Relaxed point defects in ZnGa3ON3 (P1)

Each is one defect in a periodic cell, named by the atoms that it adds and removes. Nearby atoms may have rearranged, and its site needn't be the most stable one. Unless it was free, the lattice is the bulk crystal's, which may come from another functional.

One Ga vacancy (Ga35N36O12Zn12, charge -3), loosely relaxed in r2SCAN:
95
Lattice="9.5924 -5.5389 0.0004 0.0018 11.0775 0.0001 6.3851 -0.0126 10.3934" pbc="T T T"
Ga 4.75 2.74 0.048
Ga 7.929 2.701 0.043
Zn 3.194 5.54 0.014
Zn 9.59 5.529 0.001
Ga 4.732 8.235 0.045
Ga 7.941 -2.79 0.051
Ga 3.099 -0.02 0.075
Ga 9.494 -0.021 0.071
Ga 1.533 2.684 0.052
Ga 1.558 8.29 0.056
N 6.38 5.538 1.936
N 7.924 -2.845 1.984
N 3.19 -0.001 1.966
O 6.302 0.02 2.023
N 9.577 -0.006 1.984
N 1.536 2.731 1.979
N 4.747 2.678 1.96
N 7.947 2.737 1.99
N 1.535 8.229 1.975
N 4.728 8.266 1.978
O 3.074 5.529 2.083
O 9.476 5.543 2.056
Zn 7.959 -0.977 2.604
Zn 4.794 4.54 2.575
Ga 6.339 7.345 2.64
Ga 9.512 -3.68 2.667
Ga 11.083 -0.986 2.686
Ga 4.691 -0.949 2.72
Ga 3.172 1.798 2.713
Ga 9.558 1.814 2.66
Ga 6.317 1.86 2.666
Ga 7.886 4.588 2.657
Zn 11.221 4.567 2.671
Ga 3.117 7.406 2.669
N 4.92 -0.995 4.531
N 3.178 1.936 4.549
N 9.495 -3.746 4.581
N 11.128 -0.909 4.598
N 6.334 1.812 4.581
N 9.555 1.77 4.587
O 10.904 4.446 4.594
N 7.915 4.628 4.58
N 3.1 7.328 4.583
N 6.369 7.314 4.574
O 8 -0.973 4.682
O 4.756 4.63 4.671
Zn 11.163 -2.847 5.183
Ga 6.253 0.003 5.24
Ga 12.69 -0.01 5.248
Ga 4.705 2.625 5.225
Zn 7.952 2.747 5.18
Ga 11.12 2.705 5.229
Ga 9.518 5.515 5.241
Ga 7.923 8.211 5.223
Zn 4.726 8.311 5.168
Ga 9.592 -0.001 5.266
Ga 6.386 5.543 5.256
N 6.416 -0.005 7.172
N 9.494 -0.021 7.187
N 12.787 -0.014 7.179
N 4.748 2.746 7.181
N 11.123 2.724 7.181
N 6.293 5.52 7.181
N 9.569 5.517 7.176
N 7.932 8.271 7.177
O 11.117 -2.852 7.307
O 7.94 2.672 7.3
N 12.677 5.51 7.345
O 4.754 8.193 7.291
Zn 4.718 10.2 7.663
Ga 12.76 -3.802 7.791
Ga 7.939 -0.954 7.833
Ga 14.337 -0.961 7.834
Zn 11.142 -0.914 7.791
Ga 9.567 1.775 7.836
Ga 12.705 1.795 7.84
Zn 7.942 4.628 7.793
Ga 11.159 4.603 7.824
Ga 6.366 7.314 7.836
Ga 9.511 7.309 7.845
Ga 6.294 1.777 7.852
N 12.726 -3.694 9.785
N 7.98 -0.998 9.772
N 14.377 -0.991 9.776
N 9.527 1.801 9.773
N 6.325 1.859 9.774
N 12.728 1.862 9.758
N 11.134 4.527 9.801
N 6.341 7.343 9.781
N 9.52 7.397 9.767
O 11.077 -0.996 9.86
O 7.875 4.534 9.872
O 14.303 4.523 9.886
Zn 12.783 -0.008 10.39
Ga 12.683 5.507 10.378

One Ga vacancy (Ga35N36O12Zn12, charge -2, atomic moments summing to 0.7 μB), loosely relaxed in r2SCAN:
95
Lattice="9.5924 -5.5389 0.0004 0.0018 11.0775 0.0001 6.3851 -0.0126 10.3934" pbc="T T T"
Ga 4.75 2.745 0.042
Ga 7.931 2.705 0.041
Zn 3.194 5.539 0.009
Zn 9.588 5.527 0.002
Ga 4.73 8.236 0.045
Ga 7.943 -2.788 0.055
Ga 3.096 -0.023 0.062
Ga 9.497 -0.019 0.067
Ga 1.536 2.686 0.05
Ga 1.555 8.289 0.053
N 6.378 5.543 1.94
N 7.927 -2.847 1.988
N 3.182 -0.011 1.964
O 6.3 0.013 2.035
N 9.584 -0.007 1.982
N 1.544 2.724 1.99
N 4.743 2.679 1.967
N 7.948 2.738 1.99
N 1.534 8.226 1.973
N 4.729 8.273 1.984
O 3.075 5.531 2.084
O 9.475 5.541 2.059
Zn 7.973 -0.98 2.589
Zn 4.793 4.549 2.562
Ga 6.34 7.348 2.636
Ga 9.51 -3.687 2.665
Ga 11.086 -0.984 2.677
Ga 4.692 -0.948 2.678
Ga 3.172 1.784 2.658
Ga 9.558 1.811 2.656
Ga 6.324 1.862 2.657
Ga 7.883 4.588 2.655
Zn 11.204 4.557 2.666
Ga 3.112 7.406 2.668
N 4.922 -0.967 4.518
N 3.198 1.952 4.532
N 9.491 -3.756 4.582
N 11.149 -0.954 4.599
N 6.339 1.813 4.574
N 9.559 1.753 4.586
O 10.904 4.449 4.596
N 7.9 4.632 4.578
N 3.098 7.328 4.584
N 6.35 7.341 4.576
O 7.981 -0.973 4.678
O 4.742 4.605 4.672
Zn 11.144 -2.877 5.209
Zn 7.964 2.749 5.183
Ga 11.112 2.704 5.233
Ga 9.505 5.504 5.248
Ga 7.924 8.207 5.231
Zn 4.705 8.325 5.177
Ga 6.294 0.022 5.256
Ga 9.6 -0.019 5.266
Ga 12.687 -0.004 5.26
Ga 4.757 2.652 5.251
Ga 6.374 5.552 5.258
N 6.415 -0.005 7.176
N 9.496 -0.026 7.183
N 12.784 -0.011 7.185
N 4.744 2.745 7.188
N 11.121 2.728 7.182
N 6.286 5.524 7.179
N 9.566 5.515 7.18
N 7.934 8.27 7.178
O 11.124 -2.858 7.301
O 7.938 2.67 7.298
N 12.68 5.52 7.311
O 4.75 8.203 7.282
Zn 14.306 4.667 7.674
Ga 12.761 -3.806 7.815
Ga 7.942 -0.957 7.837
Ga 14.335 -0.955 7.842
Zn 11.142 -0.916 7.798
Ga 9.566 1.773 7.834
Ga 12.701 1.8 7.845
Zn 7.936 4.628 7.795
Ga 11.165 4.609 7.819
Ga 6.362 7.318 7.836
Ga 6.299 1.778 7.864
Ga 9.511 7.304 7.851
N 12.727 -3.693 9.795
N 7.977 -0.998 9.772
N 14.377 -0.991 9.781
N 9.528 1.8 9.774
N 6.326 1.86 9.782
N 12.727 1.862 9.764
N 11.139 4.531 9.798
N 6.339 7.344 9.778
N 9.52 7.399 9.771
O 11.078 -0.996 9.866
O 7.876 4.532 9.875
O 14.3 4.527 9.884
Zn 12.785 -0.008 10.387
Ga 12.685 5.507 10.382

One interstitial O atom (Ga36N36O13Zn12, charge -2), loosely relaxed in r2SCAN:
97
Lattice="9.5924 -5.5389 0.0004 0.0018 11.0775 0.0001 6.3851 -0.0126 10.3934" pbc="T T T"
Ga 7.973 -2.785 0.035
Zn 0.04 0.041 0.024
Ga 9.474 -0.033 0.01
Ga 7.911 2.68 0.032
Ga 6.324 5.517 0.038
Ga 4.735 8.226 0.039
Ga 3.109 -0.017 0.059
Ga 4.709 2.796 0.069
Ga 1.56 8.269 0.052
Ga 1.639 2.839 0.159
O 2.884 4.184 1.083
N 9.658 -0.048 1.93
N 7.904 -2.886 1.974
N 3.21 -0.05 1.978
N 4.793 2.574 1.996
N 7.959 2.684 1.984
N 6.36 5.499 1.956
N 1.555 8.213 1.978
N 4.757 8.287 1.984
O 6.347 -0.056 2.066
N 1.444 2.526 2.096
O 9.44 5.454 2.083
Zn 4.694 4.5 2.441
Zn 8.071 -1.023 2.561
Ga 3.15 1.776 2.638
Ga 9.59 1.755 2.623
Ga 1.648 4.508 2.573
Ga 6.331 7.317 2.629
Zn 1.583 10.09 2.558
Ga 9.446 -3.763 2.688
Ga 4.744 -0.962 2.657
Ga 6.355 1.798 2.669
Ga 7.852 4.517 2.653
Ga 3.147 7.527 2.787
O 3.238 5.689 2.933
N 9.458 -3.762 4.609
N 11.085 -0.96 4.578
N 4.778 -0.895 4.578
N 3.181 1.79 4.583
N 6.329 1.775 4.587
N 9.567 1.776 4.56
N 7.927 4.606 4.579
N 6.347 7.332 4.565
O 7.922 -0.971 4.677
O 4.794 4.52 4.718
O 11.114 4.608 4.668
N 3.1 7.529 4.718
Ga 12.686 0.046 5.038
Zn 11.123 -2.822 5.147
Ga 12.8 -5.536 5.232
Ga 9.597 -0.019 5.25
Ga 4.751 2.665 5.234
Zn 7.947 2.716 5.176
Ga 6.357 5.53 5.226
Ga 7.906 8.205 5.24
Ga 6.308 0.008 5.288
Ga 11.074 2.707 5.276
Ga 9.468 5.532 5.251
Zn 4.78 8.321 5.253
N 12.78 0 7.074
N 12.706 5.52 7.14
N 6.255 5.552 7.131
N 6.391 -0.005 7.21
N 9.478 -0.019 7.173
O 7.936 2.65 7.246
N 4.745 2.725 7.183
N 11.083 2.735 7.195
N 9.591 5.519 7.162
N 7.921 8.28 7.181
O 11.137 -2.88 7.285
O 4.744 8.234 7.329
Zn 11.16 -0.9 7.731
Zn 7.902 4.625 7.68
Ga 12.767 -3.768 7.826
Ga 14.304 -0.939 7.795
Ga 12.679 1.767 7.823
Ga 11.163 4.581 7.803
Zn 14.337 4.645 7.832
Ga 6.358 7.312 7.845
Ga 9.504 7.321 7.827
Ga 7.943 -0.951 7.859
Ga 6.321 1.802 7.905
Ga 9.54 1.769 7.868
O 7.691 4.543 9.611
N 14.317 -0.989 9.75
N 11.27 4.55 9.687
N 12.741 -3.729 9.769
N 7.984 -1.009 9.792
O 11.072 -1.019 9.839
N 9.536 1.79 9.785
N 6.385 1.898 9.813
N 12.701 1.865 9.751
N 6.331 7.356 9.777
N 9.529 7.388 9.751
O 14.325 4.539 9.887
Zn 9.553 5.5 10.198
Zn 12.754 0.002 10.379

One interstitial O atom (Ga36N36O13Zn12, charge -1, atomic moments summing to 0.8 μB), loosely relaxed in r2SCAN:
97
Lattice="9.5924 -5.5389 0.0004 0.0018 11.0775 0.0001 6.3851 -0.0126 10.3934" pbc="T T T"
Ga 7.965 -2.78 0.036
Zn 0.029 0.031 0.013
Ga 9.451 -0.023 0.01
Ga 7.908 2.684 0.039
Ga 4.735 8.227 0.047
Ga 3.102 -0.034 0.058
Ga 1.618 2.802 0.09
Ga 4.688 2.754 0.095
Ga 6.33 5.537 0.067
Ga 1.548 8.268 0.053
O 3.011 4.059 0.924
N 9.658 -0.039 1.929
N 7.922 -2.876 1.973
N 3.206 -0.037 1.978
N 4.815 2.575 2.021
N 7.968 2.697 1.989
N 6.374 5.508 1.972
N 1.559 8.215 1.978
N 4.758 8.288 1.989
O 6.345 -0.052 2.074
N 1.503 2.618 2.066
O 9.468 5.495 2.082
Zn 4.745 4.489 2.496
Zn 8.06 -1.012 2.563
Ga 11.202 -1.002 2.623
Ga 9.592 1.768 2.628
Ga 6.342 7.331 2.635
Zn 1.592 10.088 2.565
Ga 9.477 -3.723 2.678
Ga 4.737 -0.958 2.665
Ga 3.179 1.778 2.653
Ga 6.375 1.799 2.688
Ga 7.879 4.533 2.657
O 3.196 5.64 2.797
Ga 3.147 7.503 2.766
N 9.482 -3.751 4.596
N 11.088 -0.953 4.595
N 4.768 -0.897 4.588
N 3.18 1.788 4.595
N 6.334 1.779 4.603
N 9.571 1.78 4.563
N 7.931 4.613 4.58
N 6.356 7.339 4.566
O 7.924 -0.968 4.673
O 4.777 4.537 4.709
O 11.117 4.599 4.676
N 3.109 7.485 4.69
Ga 12.68 0.035 5.076
Zn 11.136 -2.815 5.176
Ga 4.751 2.667 5.238
Zn 7.956 2.724 5.183
Ga 6.361 5.539 5.228
Ga 9.472 5.538 5.244
Ga 12.794 5.537 5.246
Ga 7.917 8.211 5.235
Zn 4.775 8.313 5.247
Ga 6.305 0.004 5.29
Ga 9.588 -0.014 5.255
Ga 11.091 2.696 5.269
N 12.771 -0.001 7.092
N 6.246 5.548 7.131
N 6.384 -0.01 7.211
N 9.472 -0.029 7.169
N 4.737 2.727 7.185
N 11.09 2.735 7.195
N 9.576 5.525 7.162
N 12.689 5.515 7.166
N 7.921 8.277 7.177
O 11.133 -2.878 7.296
O 7.935 2.653 7.257
O 4.74 8.233 7.324
Zn 11.151 -0.898 7.745
Zn 7.888 4.624 7.676
Ga 12.762 -3.765 7.834
Ga 14.298 -0.939 7.802
Ga 12.684 1.769 7.832
Ga 11.132 4.58 7.785
Zn 14.333 4.639 7.827
Ga 6.354 7.312 7.839
Ga 9.498 7.328 7.824
Ga 7.936 -0.954 7.855
Ga 6.314 1.797 7.891
Ga 9.542 1.756 7.85
O 7.697 4.567 9.63
N 11.253 4.54 9.71
N 12.735 -3.731 9.775
N 7.975 -1.018 9.789
O 11.068 -1.026 9.846
N 14.307 -0.987 9.755
N 9.531 1.758 9.763
N 6.371 1.893 9.804
N 12.695 1.876 9.759
N 6.323 7.359 9.774
N 9.527 7.373 9.756
O 14.294 4.544 9.889
Zn 9.509 5.502 10.18
Zn 12.745 0.006 10.387

One interstitial N atom (Ga36N37O12Zn12, charge +1, atomic moments summing to 1.5 μB), loosely relaxed in r2SCAN:
97
Lattice="9.5924 -5.5389 0.0004 0.0018 11.0775 0.0001 6.3851 -0.0126 10.3934" pbc="T T T"
Ga 7.94 -2.777 0.016
Zn 6.409 -0.005 0.003
Ga 4.768 2.738 0.038
Ga 7.932 2.681 0.045
Ga 4.738 8.229 0.03
Ga 1.572 8.272 0.029
Ga 3.113 -0.016 0.064
Ga 9.505 -0.025 0.062
Ga 6.303 5.51 0.05
N 1.584 2.74 1.936
O 9.482 5.434 1.946
N 7.947 -2.858 1.961
N 3.19 -0.001 1.981
N 9.592 -0.019 1.974
N 4.744 2.68 1.969
N 7.948 2.712 1.983
O 3.107 5.521 2.047
N 6.397 5.534 1.967
N 1.557 8.195 1.958
N 4.764 8.272 1.98
O 6.297 -0.019 2.069
Ga 9.557 -3.766 2.314
Zn 1.609 10.059 2.534
Zn 8.001 -0.992 2.572
Ga 11.108 -0.968 2.639
Ga 3.169 1.81 2.639
Ga 6.325 1.849 2.642
Ga 9.568 1.798 2.63
Zn 4.8 4.546 2.555
Ga 7.891 4.545 2.628
Ga 6.373 7.342 2.624
Ga 3.144 7.382 2.634
Ga 4.704 -0.967 2.655
N 9.702 6.867 4.213
N 4.75 -0.907 4.583
N 11.186 -0.841 4.554
N 3.185 1.809 4.579
N 6.308 1.813 4.561
N 9.585 1.8 4.569
N 7.923 4.575 4.557
N 3.165 7.334 4.551
N 6.4 7.341 4.564
O 7.894 -0.876 4.675
O 11.19 4.489 4.654
O 4.772 4.592 4.668
N 9.533 -3.171 4.944
Ga 9.603 0.013 5.245
Ga 11.179 2.612 5.226
Ga 4.764 2.69 5.231
Zn 7.944 2.689 5.189
Ga 12.786 5.544 5.246
Zn 4.752 8.289 5.187
Zn 11.397 -2.601 5.339
Ga 12.746 0.032 5.251
Ga 6.258 0.055 5.27
Ga 9.523 5.243 5.279
Ga 6.42 5.548 5.256
Ga 7.716 8.406 5.356
N 9.602 5.519 7.146
N 6.387 -0.003 7.189
N 9.5 -0.027 7.157
N 12.799 -0.014 7.169
N 4.747 2.74 7.174
N 11.146 2.726 7.162
N 6.305 5.528 7.163
N 12.686 5.522 7.157
N 7.89 8.299 7.242
O 11.167 -2.848 7.334
O 7.952 2.676 7.287
O 4.747 8.208 7.278
Ga 12.787 -3.777 7.847
Zn 11.151 -0.875 7.833
Ga 14.35 -0.949 7.832
Ga 9.581 1.769 7.821
Zn 7.945 4.64 7.8
Ga 11.158 4.574 7.839
Zn 14.329 4.626 7.783
Ga 9.505 7.329 7.821
Ga 7.951 -0.923 7.863
Ga 6.317 1.794 7.862
Ga 12.712 1.779 7.859
Ga 6.346 7.304 7.873
N 9.54 7.389 9.74
N 12.741 -3.741 9.775
N 8.005 -1.002 9.779
N 14.382 -0.99 9.765
N 9.557 1.8 9.755
N 12.733 1.848 9.767
N 6.34 1.86 9.788
O 7.896 4.548 9.845
N 11.181 4.534 9.767
O 14.266 4.516 9.843
N 6.339 7.339 9.793
O 11.092 -1 9.878
Zn 6.38 11.018 10.293
Ga 7.962 2.698 10.381
Zn 9.6 5.527 10.382

One interstitial N atom (Ga36N37O12Zn12, charge +3), loosely relaxed in r2SCAN:
97
Lattice="9.5924 -5.5389 0.0004 0.0018 11.0775 0.0001 6.3851 -0.0126 10.3934" pbc="T T T"
Zn 6.381 0.033 0.011
Ga 7.924 2.704 0.049
Zn 3.217 5.569 0.003
Ga 1.556 8.291 0.042
Ga 4.706 8.256 0.034
Ga 3.107 0.005 0.069
Ga 9.487 0.017 0.067
Ga 4.773 2.756 0.052
Ga 6.293 5.534 0.062
Ga 9.519 -3.672 1.864
N 7.882 -2.795 1.937
N 1.586 2.774 1.93
N 3.178 0.022 1.984
N 9.571 0.014 1.979
N 4.731 2.704 1.979
N 7.94 2.75 1.991
N 6.391 5.556 1.976
N 1.532 8.232 1.967
N 4.735 8.297 1.977
O 6.272 0.017 2.072
O 3.086 5.541 2.062
O 9.486 5.54 2.06
Zn 1.606 10.09 2.541
Zn 7.966 -0.935 2.555
Ga 11.082 -0.942 2.631
Ga 3.164 1.826 2.629
Ga 9.551 1.83 2.637
Ga 6.313 1.879 2.644
Zn 4.786 4.569 2.555
Ga 7.888 4.58 2.629
Ga 3.119 7.406 2.623
Ga 6.334 7.364 2.594
Ga 4.691 -0.943 2.655
N 9.329 -3.195 4.405
N 3.147 7.318 4.541
N 6.356 7.346 4.536
N 4.746 -0.894 4.59
N 11.124 -0.873 4.563
N 3.179 1.803 4.58
N 6.297 1.85 4.57
N 9.566 1.821 4.581
N 7.932 4.631 4.565
N 9.912 6.921 4.578
O 7.858 -0.852 4.677
O 11.173 4.488 4.673
O 4.755 4.6 4.679
Ga 11.179 2.599 5.235
Zn 7.924 2.702 5.215
Zn 4.695 8.306 5.191
Ga 9.569 0.038 5.259
Ga 12.719 0.03 5.251
Ga 6.227 0.101 5.294
Ga 4.765 2.713 5.254
Ga 12.779 5.537 5.263
Ga 6.392 5.565 5.265
Zn 11.5 -2.555 5.385
Ga 9.519 5.046 5.416
Ga 7.525 8.501 5.356
N 6.375 0.014 7.217
N 9.487 -0.008 7.161
N 12.77 -0.007 7.163
N 11.139 2.743 7.165
N 4.733 2.752 7.204
N 6.288 5.547 7.161
N 9.591 5.503 7.213
N 12.675 5.531 7.167
N 7.917 8.305 7.176
O 11.124 -2.851 7.284
O 7.925 2.689 7.326
O 4.742 8.219 7.263
Ga 12.761 -3.772 7.85
Zn 11.127 -0.855 7.847
Ga 14.325 -0.917 7.829
Ga 9.58 1.784 7.825
Zn 14.317 4.631 7.793
Zn 7.897 4.652 7.838
Ga 9.493 7.329 7.843
Ga 7.953 -0.906 7.862
Ga 6.298 1.803 7.913
Ga 12.704 1.787 7.864
Ga 11.179 4.569 7.883
Ga 6.337 7.32 7.869
N 9.517 7.411 9.741
N 12.702 -3.718 9.768
N 8.003 -0.99 9.775
N 14.364 -0.933 9.755
N 9.568 1.817 9.753
N 12.731 1.877 9.767
N 11.175 4.553 9.795
N 6.334 7.374 9.782
O 11.078 -0.981 9.874
N 6.328 1.889 9.905
O 14.261 4.547 9.859
O 7.884 4.593 9.858
Zn 6.376 10.989 10.278
Ga 14.236 -2.712 10.358
Ga 8.024 2.762 10.355

One interstitial N atom (Ga36N37O12Zn12, charge -1), loosely relaxed in r2SCAN:
97
Lattice="9.5924 -5.5389 0.0004 0.0018 11.0775 0.0001 6.3851 -0.0126 10.3934" pbc="T T T"
Ga 7.973 -2.832 0.034
Ga 9.539 -0.017 0.05
Zn 3.217 5.526 0.046
Zn 0.03 11.058 0.011
Ga 3.106 -0.026 0.057
Ga 1.544 2.686 0.072
Ga 4.769 2.737 0.075
Ga 7.946 2.681 0.073
Ga 6.317 5.515 0.091
Ga 4.753 8.227 0.077
Ga 1.575 8.28 0.055
N 7.95 -2.906 1.942
N 9.631 0.009 1.945
O 6.183 0.052 1.946
N 3.163 0.001 1.972
N 1.539 2.738 2.011
N 4.724 2.699 1.997
N 7.944 2.717 2.016
N 6.396 5.533 2.004
N 1.548 8.221 1.99
N 4.767 8.28 2.02
O 3.099 5.542 2.093
O 9.483 5.512 2.065
Zn 7.998 -0.994 2.359
Zn 4.79 4.561 2.59
Zn 1.589 10.086 2.584
Ga 9.519 -3.688 2.702
Ga 11.084 -0.969 2.719
Ga 4.692 -0.942 2.67
Ga 3.152 1.808 2.656
Ga 6.303 1.842 2.675
Ga 9.566 1.789 2.665
Ga 7.903 4.56 2.685
Ga 3.136 7.404 2.679
Ga 6.387 7.356 2.677
O 7.304 -0.677 4.151
N 9.613 -3.905 4.598
N 8.535 -1.304 4.582
N 4.617 -0.901 4.595
N 11.309 -0.923 4.621
N 3.167 1.798 4.59
N 9.61 1.762 4.601
N 6.247 1.877 4.597
N 7.957 4.57 4.608
N 3.167 7.346 4.6
N 6.427 7.32 4.612
O 11.134 4.52 4.69
O 4.792 4.604 4.694
Zn 11.133 -2.803 5.191
Ga 4.695 2.722 5.25
Zn 7.955 2.665 5.185
Zn 4.814 8.304 5.183
Ga 9.712 -0.043 5.288
Ga 12.78 0.025 5.287
Ga 6.098 0.097 5.285
Ga 11.166 2.641 5.254
Ga 9.514 5.44 5.294
Ga 6.436 5.529 5.274
Ga 12.711 5.553 5.273
Ga 8.064 8.108 5.266
N 6.399 -0.028 7.171
N 9.543 -0.012 7.221
N 12.827 -0.011 7.212
N 4.738 2.73 7.197
N 11.158 2.725 7.196
N 6.316 5.507 7.194
N 9.605 5.48 7.218
N 12.689 5.512 7.196
N 7.971 8.224 7.22
O 11.144 -2.882 7.308
O 7.959 2.652 7.293
O 4.776 8.212 7.295
Ga 7.978 -0.975 7.801
Zn 11.176 -0.923 7.81
Zn 7.952 4.602 7.818
Zn 14.346 4.625 7.817
Ga 12.763 -3.774 7.853
Ga 14.367 -0.963 7.866
Ga 6.328 1.769 7.854
Ga 9.587 1.77 7.864
Ga 12.737 1.79 7.867
Ga 11.159 4.564 7.881
Ga 6.394 7.307 7.85
Ga 9.53 7.28 7.892
N 12.738 -3.744 9.785
N 7.992 -1.01 9.759
N 14.4 -1.011 9.8
N 6.357 1.84 9.764
N 9.548 1.814 9.801
N 12.742 1.872 9.774
N 11.194 4.536 9.812
N 6.349 7.348 9.785
N 9.553 7.38 9.806
O 11.085 -1.022 9.87
O 7.913 4.522 9.873
O 14.293 4.528 9.888
Zn 12.784 -0.014 10.35

One interstitial N atom (Ga36N37O12Zn12, charge -3), loosely relaxed in r2SCAN:
97
Lattice="9.5924 -5.5389 0.0004 0.0018 11.0775 0.0001 6.3851 -0.0126 10.3934" pbc="T T T"
Ga 7.955 -2.81 0.012
Ga 9.509 -0.005 0.041
Ga 1.535 2.674 0.034
Ga 7.933 2.72 0.013
Zn 3.227 5.479 0.016
Ga 6.299 5.491 0.042
Ga 4.726 8.22 0.035
Ga 1.579 8.326 0.031
Ga 3.337 0.031 0.204
Ga 4.8 2.586 0.151
N 5.222 0.509 1.182
N 7.939 -2.884 1.938
N 9.607 0 1.942
N 7.856 2.711 1.961
N 1.482 2.761 1.979
O 9.361 5.52 2.04
N 6.352 5.582 1.965
N 1.466 8.221 1.963
N 4.724 8.337 1.98
N 2.902 0.009 2.111
N 4.593 2.868 2.073
O 3.049 5.615 2.067
Ga 9.497 -3.719 2.647
Zn 8.139 -1.085 2.628
Ga 11.104 -0.947 2.645
Ga 4.722 -0.779 2.577
Ga 6.156 1.702 2.552
Ga 9.476 1.797 2.614
Zn 11.013 4.519 2.602
Zn 4.748 4.668 2.592
Ga 6.335 7.402 2.624
Ga 3.093 7.483 2.635
Ga 3.096 1.826 2.661
Ga 7.801 4.54 2.65
O 6.618 -0.153 3.102
N 9.502 -3.788 4.57
N 4.62 -0.891 4.584
N 11.154 -0.897 4.57
N 3.114 1.828 4.612
N 9.528 1.791 4.551
N 6.228 1.913 4.576
N 7.915 4.629 4.577
N 3.085 7.367 4.556
N 6.371 7.361 4.568
O 4.723 4.648 4.703
O 11.06 4.562 4.712
O 8.111 -1.076 4.825
Ga 6.301 0.009 5.039
Zn 4.736 8.331 5.125
Zn 11.091 -2.784 5.181
Ga 12.681 0.039 5.231
Ga 4.686 2.707 5.226
Zn 7.885 2.724 5.154
Ga 11.087 2.672 5.216
Ga 6.379 5.568 5.244
Ga 9.602 0.011 5.267
Ga 9.461 5.517 5.281
Ga 12.728 5.56 5.25
Ga 7.958 8.179 5.276
N 6.421 -0.018 7.079
N 12.797 0.008 7.14
N 11.114 2.736 7.141
N 9.515 0.017 7.165
N 4.709 2.744 7.18
N 6.3 5.534 7.162
N 9.579 5.505 7.201
N 12.662 5.517 7.185
O 4.786 8.231 7.214
N 7.955 8.258 7.211
O 11.113 -2.9 7.256
O 7.939 2.677 7.271
Zn 11.147 -0.91 7.74
Zn 4.77 10.199 7.727
Ga 12.742 -3.766 7.833
Ga 7.972 -0.925 7.838
Ga 14.337 -0.945 7.806
Ga 6.305 1.758 7.795
Ga 12.723 1.828 7.782
Zn 7.93 4.613 7.804
Ga 6.37 7.329 7.835
Ga 9.569 1.783 7.865
Ga 11.138 4.555 7.875
Ga 9.505 7.298 7.893
N 12.8 1.951 9.627
O 11.006 -1.175 9.653
N 14.408 -1.006 9.734
N 6.33 1.852 9.726
N 12.728 -3.752 9.769
N 8.07 -0.956 9.784
N 9.522 1.835 9.774
N 11.188 4.476 9.802
O 14.32 4.575 9.842
N 9.517 7.335 9.801
N 6.355 7.365 9.767
O 7.878 4.531 9.858
Zn 12.848 -0.025 10.305
Zn 6.459 -0.017 10.379

One interstitial N atom (Ga36N37O12Zn12, charge +2, atomic moments summing to 0.7 μB), loosely relaxed in r2SCAN:
97
Lattice="9.5924 -5.5389 0.0004 0.0018 11.0775 0.0001 6.3851 -0.0126 10.3934" pbc="T T T"
Zn 6.408 -0.003 0.001
Ga 4.769 2.736 0.038
Ga 7.933 2.679 0.04
Ga 4.733 8.229 0.03
Ga 1.571 8.269 0.031
Ga 3.116 -0.018 0.064
Ga 9.506 -0.023 0.058
Ga 6.304 5.509 0.052
N 1.574 2.724 1.949
N 7.926 -2.847 1.953
N 3.194 0 1.98
N 9.591 -0.018 1.973
N 4.74 2.681 1.968
N 7.951 2.713 1.981
O 9.494 5.445 1.96
N 6.401 5.532 1.969
N 1.553 8.191 1.959
N 4.757 8.269 1.979
O 6.292 -0.011 2.067
O 3.098 5.512 2.058
Ga 9.53 -3.761 2.228
Zn 7.991 -0.979 2.549
Zn 4.8 4.546 2.549
Zn 1.623 10.051 2.52
Ga 11.098 -0.977 2.631
Ga 3.175 1.805 2.636
Ga 9.567 1.797 2.628
Ga 6.324 1.855 2.634
Ga 7.899 4.544 2.61
Ga 6.359 7.34 2.611
Ga 3.139 7.377 2.626
Ga 4.706 -0.968 2.65
N 9.686 6.925 4.238
N 7.96 4.618 4.544
N 3.16 7.31 4.546
N 4.762 -0.908 4.581
N 11.153 -0.882 4.562
N 3.189 1.804 4.581
N 6.318 1.836 4.558
N 9.591 1.804 4.568
N 6.393 7.346 4.554
O 7.89 -0.863 4.663
O 11.204 4.491 4.651
O 4.777 4.596 4.668
N 9.508 -3.2 4.96
Ga 11.188 2.602 5.231
Ga 4.772 2.698 5.232
Zn 7.954 2.7 5.19
Zn 4.732 8.287 5.19
Ga 9.591 0.025 5.256
Ga 12.743 0.015 5.255
Ga 6.255 0.079 5.27
Ga 9.562 5.174 5.325
Ga 12.803 5.54 5.254
Ga 6.426 5.556 5.257
Zn 11.45 -2.596 5.386
Ga 7.617 8.474 5.364
N 6.391 -0.004 7.186
N 9.503 -0.025 7.162
N 12.796 -0.022 7.167
N 4.747 2.738 7.174
N 11.149 2.728 7.162
N 6.312 5.525 7.158
N 9.614 5.511 7.164
N 12.692 5.519 7.16
N 7.9 8.297 7.22
O 11.165 -2.855 7.328
O 7.952 2.678 7.283
O 4.751 8.203 7.27
Zn 11.15 -0.869 7.846
Ga 14.352 -0.949 7.83
Ga 9.583 1.773 7.825
Zn 7.944 4.637 7.813
Zn 14.336 4.622 7.787
Ga 9.508 7.322 7.83
Ga 12.794 -3.785 7.855
Ga 7.956 -0.917 7.865
Ga 6.317 1.794 7.865
Ga 12.714 1.774 7.858
Ga 11.177 4.567 7.858
Ga 6.345 7.297 7.871
N 9.536 7.386 9.74
N 12.735 -3.742 9.777
N 8.008 -1.007 9.776
N 14.382 -0.984 9.761
N 9.556 1.799 9.757
N 12.733 1.848 9.765
N 6.336 1.857 9.797
N 11.183 4.534 9.778
O 14.269 4.516 9.846
N 6.342 7.341 9.787
O 11.092 -1.003 9.878
O 7.896 4.543 9.853
Zn 6.382 11.009 10.282
Ga 14.313 -2.782 10.392
Ga 7.965 2.695 10.378
Zn 9.601 5.524 10.386
